Relaxed point defects in CuInZn2S4 (I-42m)

Each is one defect in a periodic cell, named by the atoms that it adds and removes. Nearby atoms may have rearranged, and its site needn't be the most stable one. Unless it was free, the lattice is the bulk crystal's, which may come from another functional.

Zn in place of one S atom (Cu6In6S23Zn13, charge -3, atomic moments summing to 0.6 μB), loosely relaxed in r2SCAN:
48
Lattice="2.7266 -8.1797 -5.4774 2.7266 8.1797 -5.4774 8.1797 -2.7266 5.4774" pbc="T T T"
S 4.856 -0.622 -9.333
Zn 5.518 -2.588 -8.195
Zn 8.298 -0.022 -7.978
Zn 5.453 2.836 -8.016
S 4.022 -3.964 -7.029
S 7.021 -1.581 -6.674
S 3.896 1.548 -6.698
In 4.94 -5.928 -5.553
In 5.499 0.025 -5.612
Cu 8.171 -3.055 -5.359
In 10.991 -0.049 -5.381
S 4.049 -1.451 -4.19
S 6.677 -4.284 -4.138
S 9.5 -1.554 -4.092
S 6.869 1.438 -4.12
S 3.962 4.087 -4.089
Zn 3.773 -7.158 -3.571
Zn 5.451 -2.812 -2.859
Zn 2.8 0.007 -2.876
Zn 8.123 -5.532 -2.823
Zn 8.204 -0.014 -2.827
Zn 10.856 2.687 -2.775
Zn 5.429 2.753 -2.763
Zn 11.073 -2.661 -2.749
Zn 8.121 5.412 -2.738
S 1.349 -1.319 -1.555
S 9.578 -9.591 -1.48
S 9.633 -4.155 -1.538
S 6.732 -1.336 -1.533
S 4.144 1.28 -1.529
S 9.545 1.291 -1.53
S 6.749 4.094 -1.469
S 4.17 -4.029 -1.293
S 6.849 -6.733 -1.235
Cu 0.289 0.252 -0.332
Cu 5.367 -0.085 -0.164
Cu 10.902 -5.468 -0.103
In 8.198 -2.726 -0.105
Cu 5.448 -5.417 0.024
Cu 10.721 0.145 0.045
In 2.688 -2.617 0.063
In 8.361 2.876 0.383
S 9.672 -6.696 1.424
S 6.773 -4.115 1.377
S 4.17 -1.266 1.442
S 9.54 -1.285 1.391
S 6.535 1.143 1.35
Zn 8.085 0.115 2.66

Zn in place of one Cu atom (Cu5In6S24Zn13, charge +1), loosely relaxed in r2SCAN:
48
Lattice="2.7266 -8.1797 -5.4774 2.7266 8.1797 -5.4774 8.1797 -2.7266 5.4774" pbc="T T T"
Zn 5.479 -2.742 -8.206
Zn 8.198 -0.029 -8.193
Zn 5.421 2.761 -8.191
S 4.013 -4.001 -6.884
S 6.883 -1.439 -6.887
S 4.014 1.439 -6.889
In 5.483 -5.422 -5.511
Cu 8.167 -2.731 -5.475
In 5.447 0.001 -5.474
In 10.866 0.033 -5.452
Cu 8.175 2.721 -5.478
In 5.483 5.413 -5.45
S 4.029 -6.866 -4.056
S 6.888 -4.013 -4.066
S 12.327 -4.025 -4.072
S 4.007 -1.438 -4.068
S 9.457 -1.444 -4.076
S 6.888 1.441 -4.072
S 4.005 4.005 -4.074
Zn 2.749 0.023 -2.759
Zn 10.869 2.708 -2.756
Zn 8.161 5.428 -2.752
Zn 8.182 -5.446 -2.743
Zn 5.455 -2.716 -2.742
Zn 10.882 -2.695 -2.719
Zn 8.173 -0.001 -2.748
Zn 5.454 2.724 -2.746
S 9.599 -9.592 -1.418
S 6.736 -6.738 -1.421
S 4.169 -4.167 -1.416
S 9.617 -4.163 -1.417
S 1.307 -1.314 -1.417
S 6.739 -1.285 -1.414
S 4.171 1.282 -1.408
S 9.616 1.275 -1.41
S 6.729 4.167 -1.409
Cu 10.901 -5.442 0.001
In 8.174 -2.726 -0.012
Zn 0.008 0.007 -0.01
Cu 5.457 -0.007 0.003
Cu 10.9 -0.013 0.002
In 8.145 2.691 -0.038
S 9.614 -6.726 1.404
S 6.735 -4.163 1.404
S 4.172 -1.289 1.41
S 9.614 -1.292 1.409
S 6.737 1.282 1.413
Zn 8.214 0.028 2.717

Zn in place of one In atom (Cu6In5S24Zn13, charge -1), loosely relaxed in r2SCAN:
48
Lattice="2.7266 -8.1797 -5.4774 2.7266 8.1797 -5.4774 8.1797 -2.7266 5.4774" pbc="T T T"
Zn 5.486 -2.684 -8.161
Zn 8.14 -0.018 -8.163
Zn 5.437 2.685 -8.176
S 4.012 -4.02 -6.884
S 6.837 -1.375 -6.818
S 4.086 1.382 -6.82
In 5.454 -5.455 -5.48
Cu 8.161 -2.711 -5.493
Zn 5.465 0.006 -5.492
In 10.907 -0.002 -5.465
Cu 2.748 2.705 -5.494
Cu 8.143 2.698 -5.463
In 5.451 5.444 -5.481
Cu 2.731 8.167 -5.476
Cu 2.757 -2.705 -5.448
S 4.021 -6.894 -4.072
S 6.892 -4.017 -4.072
S 12.34 -4.018 -4.06
S 4.093 -1.365 -4.147
S 9.482 -1.446 -4.056
S 6.826 1.372 -4.134
S 4.002 4.027 -4.059
Zn 5.419 -2.687 -2.79
Zn 2.777 -0.031 -2.794
Zn 8.132 0.019 -2.782
Zn 5.471 2.679 -2.788
Zn 8.182 -5.448 -2.744
Zn 10.946 -2.691 -2.68
Zn 8.174 5.451 -2.743
S 9.616 -9.621 -1.412
S 6.754 -6.742 -1.406
S 4.169 -4.153 -1.423
S 9.619 -4.177 -1.405
S 1.303 -1.286 -1.429
S 6.733 -1.299 -1.409
S 4.155 1.285 -1.41
S 9.61 1.276 -1.426
S 6.73 4.151 -1.425
In 8.177 -2.73 -0.012
Cu 5.444 -0.006 0.007
In 8.188 2.731 -0.014
S 9.632 -6.747 1.416
S 6.732 -4.172 1.399
S 4.147 -1.283 1.423
S 9.613 -1.294 1.407
S 6.747 1.291 1.401
Zn 8.182 -5.454 2.733
Zn 8.187 0.001 2.736

In in place of one S atom (Cu6In7S23Zn12, charge +1), loosely relaxed in r2SCAN:
48
Lattice="2.7266 -8.1797 -5.4774 2.7266 8.1797 -5.4774 8.1797 -2.7266 5.4774" pbc="T T T"
Zn 5.507 -2.695 -8.246
Zn 8.353 -0.25 -7.85
Zn 5.202 2.873 -7.835
S 4.013 -3.892 -7.006
S 6.886 -1.563 -6.741
S 3.887 1.39 -6.736
In 5.331 -5.558 -5.676
Cu 2.738 -2.725 -5.499
Cu 8.214 -2.85 -5.386
In 5.471 -0.009 -5.422
In 10.926 0.001 -5.402
S 6.821 -4.109 -4.12
S 12.383 -3.938 -4.084
S 4.014 -1.465 -4.078
S 9.473 -1.455 -4.05
S 6.943 1.457 -4.095
S 4.052 4.061 -4.092
In 3.792 -7.119 -3.93
Zn 8.161 -5.44 -2.8
Zn 5.485 -2.761 -2.803
Zn 2.822 0.069 -2.799
Zn 5.518 2.769 -2.78
Zn 10.866 -2.741 -2.701
Zn 8.179 0.009 -2.739
S 9.62 -9.514 -1.467
S 1.367 -1.271 -1.473
S 4.275 1.315 -1.524
S 6.787 4.224 -1.452
S 6.791 -6.744 -1.37
S 9.592 -4.204 -1.418
S 4.18 -4.149 -1.373
S 6.737 -1.304 -1.445
S 9.635 1.312 -1.429
Cu 10.628 5.193 -0.371
Cu 5.488 0.037 -0.061
Cu 5.492 -5.44 -0.006
In 2.766 -2.672 0.022
In 8.204 -2.702 -0.037
In 8.186 2.757 -0.046
Cu 10.849 0.071 0.066
S 6.75 1.332 1.345
S 9.693 -6.754 1.441
S 6.766 -4.135 1.391
S 9.605 -1.274 1.416
S 4.171 -1.172 1.395
Zn 8.185 -5.436 2.715
Zn 5.479 -2.677 2.686
Zn 8.222 0.112 2.672

In in place of one S atom (Cu6In7S23Zn12, charge +3), relaxed in r2SCAN:
48
Lattice="2.7266 -8.1797 -5.4774 2.7266 8.1797 -5.4774 8.1797 -2.7266 5.4774" pbc="T T T"
Zn 5.458 -2.796 -8.26
Zn 8.576 -0.302 -7.878
Zn 5.129 3.17 -7.869
S 4.051 1.388 -6.959
S 3.986 -3.995 -6.892
S 6.858 -1.439 -6.919
In 5.631 -5.287 -5.648
Cu 2.756 -2.666 -5.506
Cu 2.765 2.727 -5.531
Cu 8.185 2.726 -5.457
Cu 8.154 -2.767 -5.448
In 5.479 0.02 -5.409
In 10.922 0.011 -5.421
In 5.482 5.482 -5.408
S 12.343 -4.017 -4.068
S 4.017 -1.423 -4.075
S 9.44 -1.435 -4.102
S 6.917 1.461 -4.063
S 4.034 3.993 -4.09
S 6.876 -4.006 -4.017
In 3.535 -7.315 -3.845
Zn 10.812 -2.738 -2.772
Zn 2.751 0.05 -2.784
Zn 8.224 -5.46 -2.741
Zn 5.44 -2.661 -2.721
Zn 8.184 0.008 -2.742
Zn 5.481 2.731 -2.744
S 9.617 -9.553 -1.441
S 6.773 -6.712 -1.371
S 9.619 -4.162 -1.417
S 4.192 -4.13 -1.365
S 1.356 -1.3 -1.441
S 6.757 -1.266 -1.421
S 4.198 1.264 -1.405
S 9.652 1.288 -1.446
S 6.742 4.194 -1.426
Cu 10.574 5.114 -0.374
In 8.154 2.684 -0.08
In 8.195 -2.697 -0.029
Cu 5.524 0.035 -0.013
S 9.633 -6.658 1.363
S 6.755 -4.142 1.378
S 4.248 -1.251 1.38
S 9.664 -1.27 1.36
S 6.775 1.31 1.404
Zn 8.143 -5.413 2.71
Zn 5.488 -2.752 2.715
Zn 8.237 0.008 2.666

In in place of one S atom (Cu6In7S23Zn12, charge -1), loosely relaxed in r2SCAN:
48
Lattice="2.7266 -8.1797 -5.4774 2.7266 8.1797 -5.4774 8.1797 -2.7266 5.4774" pbc="T T T"
Zn 5.556 -2.65 -8.166
Zn 8.272 -0.301 -8.218
Zn 5.227 2.774 -8.184
S 4.018 -3.868 -6.986
S 6.959 -1.567 -6.681
S 3.874 1.469 -6.672
In 5.268 -5.588 -5.565
Cu 2.739 -2.673 -5.5
In 5.493 0.017 -5.5
Cu 8.243 -2.861 -5.326
S 6.837 -4.113 -4.079
S 4.041 -1.424 -4.084
S 6.95 1.465 -4.1
S 4.06 4.102 -4.063
S 12.389 -3.932 -4.042
S 9.506 -1.43 -4.036
In 3.781 -7.169 -3.88
Zn 5.465 -2.777 -2.786
Zn 2.831 0.078 -2.778
Zn 5.52 2.77 -2.78
Zn 8.113 -5.476 -2.741
Zn 10.926 -2.654 -2.654
Zn 8.183 0.014 -2.741
S 1.37 -1.273 -1.469
S 6.756 -1.303 -1.45
S 4.273 1.342 -1.512
S 9.617 -9.536 -1.433
S 6.724 -6.828 -1.437
S 9.591 -4.162 -1.449
S 4.108 -4.149 -1.442
S 9.607 1.331 -1.391
S 6.798 4.192 -1.401
Cu 10.6 5.135 -0.381
Cu 5.455 -5.453 -0.094
Cu 5.507 0.062 -0.078
In 2.808 -2.663 0.023
In 8.2 -2.706 -0.022
In 8.19 2.764 0.043
In 8.185 -8.127 0.05
Cu 10.821 0.108 0.131
S 6.753 -4.184 1.347
S 9.563 -6.604 1.392
S 4.38 -1.341 1.369
S 6.742 1.32 1.387
S 9.573 -1.271 1.457
Zn 8.153 -5.408 2.737
Zn 5.541 -2.775 2.729
Zn 8.211 0.11 2.744

In in place of one S atom (Cu6In7S23Zn12, charge -3), loosely relaxed in r2SCAN:
48
Lattice="2.7266 -8.1797 -5.4774 2.7266 8.1797 -5.4774 8.1797 -2.7266 5.4774" pbc="T T T"
Zn 5.474 -2.675 -8.21
S 4.022 -3.928 -6.956
S 6.947 -1.571 -6.774
S 3.882 1.464 -6.747
In 5.508 0.019 -5.586
Cu 2.782 -2.685 -5.486
Cu 8.288 -2.792 -5.417
In 5.292 -5.589 -5.328
S 12.299 -4.042 -4.148
S 4.081 -1.391 -4.089
S 9.55 -1.409 -4.071
S 6.92 1.45 -4.115
S 4.026 4.086 -4.098
S 6.962 -3.993 -4.029
In 3.701 -7.236 -3.926
Zn 5.578 -8.266 -2.753
Zn 5.475 -2.761 -2.764
Zn 8.211 0.008 -2.787
Zn 2.806 0.062 -2.757
Zn 5.471 2.761 -2.796
Zn 8.12 -5.463 -2.694
Zn 2.679 -5.369 -2.724
Zn 10.954 -2.706 -2.726
S 9.586 -9.621 -1.471
S 1.309 -1.275 -1.531
S 4.237 1.343 -1.494
S 9.628 -4.155 -1.418
S 4.13 -4.069 -1.365
S 6.784 -1.28 -1.444
S 9.58 1.331 -1.423
S 6.787 4.142 -1.428
S 6.78 -6.797 -1.345
Cu 10.702 5.235 -0.284
Cu 5.432 -5.444 -0.075
Cu 5.432 -0.004 -0.101
In 8.208 -2.708 -0.015
In 2.743 -2.562 0.028
In 8.328 -8.113 0.051
Cu 10.816 0.089 0.062
In 8.069 2.639 0.096
S 6.746 -4.181 1.328
S 4.335 -1.339 1.428
S 9.582 -1.26 1.442
S 9.625 -6.569 1.459
S 6.624 1.196 1.467
Zn 8.134 -5.403 2.729
Zn 5.518 -2.793 2.725
Zn 8.183 0.053 2.8

In in place of one S atom (Cu6In7S23Zn12, charge +2, atomic moments summing to 0.6 μB), loosely relaxed in r2SCAN:
48
Lattice="2.7266 -8.1797 -5.4774 2.7266 8.1797 -5.4774 8.1797 -2.7266 5.4774" pbc="T T T"
Zn 5.481 -2.772 -8.246
Zn 8.49 -0.306 -7.862
Zn 5.131 3.061 -7.86
S 4.012 -3.956 -6.931
S 3.979 1.391 -6.862
S 6.877 -1.514 -6.829
In 5.425 -5.457 -5.556
Cu 2.756 -2.688 -5.51
Cu 8.192 -2.797 -5.423
In 5.484 0.006 -5.42
In 10.922 0.009 -5.417
S 6.859 -4.04 -4.074
S 12.358 -4.007 -4.076
S 4.017 -1.433 -4.081
S 9.465 -1.444 -4.074
S 6.923 1.462 -4.073
S 4.047 4.026 -4.102
In 3.712 -7.229 -3.935
Zn 8.192 -5.438 -2.779
Zn 5.47 -2.699 -2.771
Zn 2.798 0.071 -2.782
Zn 5.486 2.751 -2.754
Zn 10.85 -2.751 -2.746
Zn 8.185 0.012 -2.744
S 9.625 -9.534 -1.449
S 6.775 -6.727 -1.381
S 9.607 -4.179 -1.421
S 4.185 -4.144 -1.387
S 1.36 -1.275 -1.449
S 6.747 -1.276 -1.434
S 4.214 1.318 -1.447
S 9.644 1.303 -1.438
S 6.764 4.202 -1.435
Cu 10.584 5.142 -0.366
In 8.159 2.709 -0.058
Cu 5.466 -5.452 0.006
In 2.76 -2.691 0.039
In 8.204 -2.693 -0.04
Cu 5.497 0.047 -0.049
Cu 10.903 0.024 -0.002
S 9.653 -6.685 1.387
S 6.758 -4.133 1.375
S 9.634 -1.27 1.389
S 4.221 -1.223 1.382
S 6.756 1.311 1.381
Zn 8.154 -5.411 2.714
Zn 5.487 -2.726 2.713
Zn 8.239 0.071 2.683

In in place of one S atom (Cu6In7S23Zn12, charge -2, atomic moments summing to 0.6 μB), loosely relaxed in r2SCAN:
48
Lattice="2.7266 -8.1797 -5.4774 2.7266 8.1797 -5.4774 8.1797 -2.7266 5.4774" pbc="T T T"
Zn 5.515 -2.649 -8.196
Zn 8.288 -0.195 -8.22
Zn 5.318 2.789 -8.198
S 4.02 -3.895 -6.983
S 6.956 -1.567 -6.726
S 3.88 1.466 -6.707
Cu 2.756 -2.682 -5.498
In 5.499 0.015 -5.54
In 5.286 -5.573 -5.449
Cu 8.274 -2.816 -5.367
S 6.908 -4.043 -4.057
S 12.326 -4.001 -4.104
S 4.056 -1.411 -4.088
S 6.938 1.457 -4.11
S 4.048 4.1 -4.079
S 9.532 -1.412 -4.042
In 3.749 -7.198 -3.919
Zn 5.47 -2.77 -2.78
Zn 8.192 0.014 -2.751
Zn 2.815 0.066 -2.764
Zn 5.5 2.766 -2.789
Zn 8.112 -5.471 -2.725
Zn 10.946 -2.687 -2.686
S 9.591 -9.574 -1.451
S 1.339 -1.284 -1.499
S 4.257 1.342 -1.505
S 6.76 -6.813 -1.386
S 9.605 -4.162 -1.437
S 4.118 -4.105 -1.403
S 6.766 -1.294 -1.443
S 9.596 1.33 -1.398
S 6.792 4.164 -1.409
Cu 10.67 5.207 -0.32
Cu 5.444 -5.444 -0.088
Cu 5.464 0.025 -0.086
In 8.202 -2.713 -0.021
In 2.773 -2.615 0.021
In 8.252 -8.123 0.052
Cu 10.824 0.096 0.108
In 8.13 2.701 0.067
S 6.751 -4.182 1.341
S 9.588 -6.591 1.417
S 4.354 -1.349 1.398
S 9.573 -1.271 1.449
S 6.685 1.258 1.419
Zn 8.143 -5.407 2.734
Zn 5.528 -2.789 2.733
Zn 8.192 0.077 2.771

In in place of one Cu atom (Cu5In7S24Zn12, charge +2), loosely relaxed in r2SCAN:
48
Lattice="2.7266 -8.1797 -5.4774 2.7266 8.1797 -5.4774 8.1797 -2.7266 5.4774" pbc="T T T"
Zn 5.509 -2.782 -8.166
Zn 8.244 -0.063 -8.148
Zn 5.389 2.794 -8.144
S 4.007 -3.994 -6.869
S 6.886 -1.439 -6.882
S 4.013 1.433 -6.883
In 5.548 -5.37 -5.534
Cu 2.726 -2.699 -5.474
Cu 8.163 -2.73 -5.476
In 13.628 -2.726 -5.477
In 5.46 0.006 -5.469
Cu 8.172 2.719 -5.477
In 10.821 0.08 -5.411
In 5.524 5.364 -5.413
S 4.02 -1.438 -4.078
S 9.442 -1.445 -4.08
S 6.896 1.442 -4.075
S 3.994 3.989 -4.077
S 4.117 -6.787 -3.984
S 12.224 -4.124 -3.994
S 6.905 -3.994 -4.047
Zn 2.808 0.065 -2.806
Zn 5.456 2.713 -2.762
Zn 10.837 2.663 -2.795
Zn 8.119 5.383 -2.796
Zn 8.192 -5.434 -2.738
Zn 5.457 -2.701 -2.74
Zn 10.824 -2.664 -2.672
Zn 8.153 -0.01 -2.75
S 9.513 -9.509 -1.5
S 1.392 -1.392 -1.497
S 6.735 -6.718 -1.424
S 4.186 -4.168 -1.422
S 9.61 -4.164 -1.397
S 6.737 -1.284 -1.408
S 4.188 1.285 -1.403
S 9.616 1.257 -1.417
S 6.708 4.17 -1.416
In 8.086 2.638 -0.09
In 8.165 -2.72 -0.009
Cu 5.464 -0.01 -0.001
Cu 10.897 -0.022 -0.004
S 9.63 -6.721 1.399
S 6.734 -4.172 1.396
S 4.176 -1.284 1.401
S 9.615 -1.293 1.403
S 6.719 1.279 1.417
Zn 8.254 0.077 2.67

In in place of one Cu atom (Cu5In7S24Zn12, charge +1, atomic moments summing to 0.7 μB), relaxed in r2SCAN:
48
Lattice="2.7266 -8.1797 -5.4774 2.7266 8.1797 -5.4774 8.1797 -2.7266 5.4774" pbc="T T T"
Zn 8.258 -0.031 -8.157
Zn 5.488 -2.804 -8.141
Zn 5.427 2.798 -8.15
S 6.907 -1.445 -6.9
S 4.02 1.447 -6.885
S 4.015 -4.043 -6.836
In 5.546 -5.401 -5.48
Cu 2.729 -2.72 -5.469
Cu 8.184 -2.721 -5.478
In 5.48 0.006 -5.503
Cu 8.172 2.718 -5.46
In 5.484 5.39 -5.462
In 10.851 0.049 -5.448
S 4.06 -1.444 -4.112
S 9.467 -1.441 -4.071
S 6.892 1.44 -4.069
S 3.997 4.003 -4.08
S 6.931 -3.979 -4.047
S 4.165 -6.749 -3.918
S 12.133 -4.215 -3.86
Zn 2.818 0.045 -2.838
Zn 5.449 2.723 -2.758
Zn 10.871 2.668 -2.807
Zn 8.11 5.426 -2.814
Zn 8.19 -5.437 -2.727
Zn 5.46 -2.715 -2.736
Zn 8.173 -0.005 -2.749
Zn 10.819 -2.685 -2.643
S 9.461 -9.447 -1.596
S 1.452 -1.427 -1.597
S 6.742 -6.709 -1.392
S 4.197 -4.164 -1.393
S 9.584 -4.167 -1.352
S 6.74 -1.28 -1.411
S 4.174 1.289 -1.416
S 9.614 1.283 -1.418
S 6.72 4.178 -1.429
In 8.096 2.671 -0.063
In 8.145 -2.715 0.015
Cu 5.442 -0.015 -0.014
Cu 10.893 -0.008 -0.009
In 10.858 5.42 0.008
S 9.631 -6.758 1.386
S 6.726 -4.17 1.414
S 4.135 -1.282 1.368
S 9.611 -1.278 1.401
S 6.692 1.29 1.385
Zn 8.223 0.094 2.662

In in place of one Zn atom (Cu6In7S24Zn11, charge +1), relaxed in r2SCAN:
48
Lattice="2.7266 -8.1797 -5.4774 2.7266 8.1797 -5.4774 8.1797 -2.7266 5.4774" pbc="T T T"
Zn 5.45 -2.723 -8.223
Zn 8.216 -0.026 -8.195
In 5.448 2.724 -8.213
S 4.016 -4.012 -6.894
S 6.894 -1.444 -6.894
S 3.94 1.353 -6.805
In 5.509 -5.423 -5.538
Cu 2.742 -2.708 -5.506
Cu 8.178 -2.735 -5.477
In 10.849 -0.04 -5.531
In 5.485 -0.058 -5.425
Cu 8.203 2.706 -5.441
In 5.418 5.505 -5.416
S 4.078 -6.961 -4.161
S 6.895 -4.017 -4.067
S 12.34 -4.017 -4.072
S 4.002 -1.462 -4.056
S 9.455 -1.444 -4.065
S 6.894 1.436 -4.066
S 4.01 4.009 -4.063
Zn 10.859 -2.782 -2.768
Zn 5.503 -2.687 -2.757
Zn 8.186 -5.456 -2.748
Zn 2.733 0.009 -2.741
Zn 8.187 0.008 -2.734
Zn 5.464 2.732 -2.74
Zn 10.854 2.759 -2.707
Zn 8.182 5.45 -2.737
S 9.618 -9.614 -1.418
S 6.725 -6.726 -1.421
S 9.597 -4.173 -1.403
S 1.294 -1.292 -1.422
S 6.754 -1.275 -1.403
S 4.187 1.276 -1.423
S 9.616 1.287 -1.401
S 6.743 4.166 -1.412
S 4.23 -4.09 -1.324
In 8.18 -2.717 0.006
Cu 5.463 0.003 0.004
Cu 10.878 0.014 0.035
In 8.168 2.725 -0.001
Cu 10.874 5.418 -0.036
S 9.535 -6.677 1.327
S 6.737 -4.153 1.409
S 4.187 -1.277 1.415
S 9.615 -1.292 1.422
S 6.741 1.288 1.41
Zn 8.181 0.008 2.731

In in place of one Zn atom (Cu6In7S24Zn11, charge -1), loosely relaxed in r2SCAN:
48
Lattice="2.7266 -8.1797 -5.4774 2.7266 8.1797 -5.4774 8.1797 -2.7266 5.4774" pbc="T T T"
Zn 5.431 -2.729 -8.241
Zn 8.172 -0.089 -8.221
In 5.481 2.376 -7.759
S 6.799 -1.43 -6.908
S 4.035 -3.974 -6.836
In 5.299 0.27 -5.731
In 5.511 -5.467 -5.554
Cu 8.113 -2.729 -5.565
In 10.879 0.015 -5.422
Cu 2.743 -2.751 -5.34
S 4.144 -6.972 -4.193
S 6.896 -4.038 -4.104
S 12.334 -4.021 -4.124
S 9.389 -1.468 -4.137
S 4.105 -1.362 -4.101
S 6.914 1.474 -4.128
S 4.058 4.068 -4.106
Zn 10.693 -2.972 -2.868
Zn 8.037 -5.59 -2.788
Zn 5.552 -2.613 -2.794
Zn 8.189 0.048 -2.794
Zn 5.512 2.74 -2.803
Zn 2.807 0.032 -2.745
S 9.533 -4.501 -1.469
S 9.602 1.382 -1.458
S 6.753 4.213 -1.473
S 9.58 -9.593 -1.356
S 6.656 -6.806 -1.383
S 4.353 -3.974 -1.353
S 1.342 -1.27 -1.429
S 6.908 -1.295 -1.414
S 4.283 1.291 -1.436
S 11.148 -1.711 -1.032
In 8.608 -2.62 -0.115
Cu 5.544 -0.061 -0.05
In 2.795 -2.652 -0.007
In 8.129 2.74 -0.045
Cu 5.537 -5.352 0.061
Cu 10.75 0.195 0.141
S 6.94 -4.048 1.336
S 4.243 -1.269 1.421
S 6.739 1.271 1.376
S 9.667 -6.841 1.518
S 9.58 -1.16 1.67
Zn 8.227 -5.401 2.697
Zn 5.561 -2.744 2.678
Zn 8.1 0.087 2.869
Cu 8.19 -2.731 5.437

In in place of one Zn atom (Cu6In7S24Zn11, charge -2, atomic moments summing to 0.7 μB), loosely relaxed in r2SCAN:
48
Lattice="2.7266 -8.1797 -5.4774 2.7266 8.1797 -5.4774 8.1797 -2.7266 5.4774" pbc="T T T"
Zn 8.134 -0.095 -8.252
Zn 5.462 -2.747 -8.242
In 5.241 2.377 -7.772
S 6.852 -1.488 -6.935
S 4.039 -3.961 -6.838
In 5.354 0.314 -5.697
In 5.488 -5.483 -5.555
Cu 8.134 -2.747 -5.554
Cu 2.744 -2.671 -5.406
In 10.843 0.058 -5.448
S 4.113 -6.947 -4.179
S 9.41 -1.463 -4.15
S 6.88 -4.037 -4.126
S 12.349 -4.022 -4.104
S 4.093 -1.372 -4.085
S 4.103 4.035 -4.088
S 7.055 1.509 -4.021
Zn 10.689 -2.966 -2.867
Zn 8 -5.618 -2.84
Zn 5.527 -2.631 -2.787
Zn 5.568 2.722 -2.775
Zn 2.809 0.026 -2.747
Zn 8.263 0.035 -2.74
S 9.489 -4.527 -1.547
S 6.617 -6.803 -1.423
S 4.344 -4.036 -1.368
S 1.348 -1.277 -1.411
S 6.91 -1.31 -1.422
S 4.287 1.292 -1.432
S 9.67 1.382 -1.409
S 6.796 4.213 -1.448
S 9.568 -9.58 -1.341
S 10.99 -1.786 -0.963
In 8.639 -2.62 -0.128
Cu 5.544 -0.077 -0.064
In 2.816 -2.697 -0.031
In 8.168 2.733 -0.036
Cu 5.578 -5.332 0.078
Cu 10.797 0.151 0.184
S 6.951 -4 1.332
S 9.597 -6.704 1.381
S 4.232 -1.271 1.403
S 6.746 1.256 1.351
S 9.568 -1.148 1.722
Zn 8.216 -5.376 2.687
Zn 5.562 -2.718 2.677
Zn 8.088 0.104 2.89
Cu 8.191 -2.727 5.445
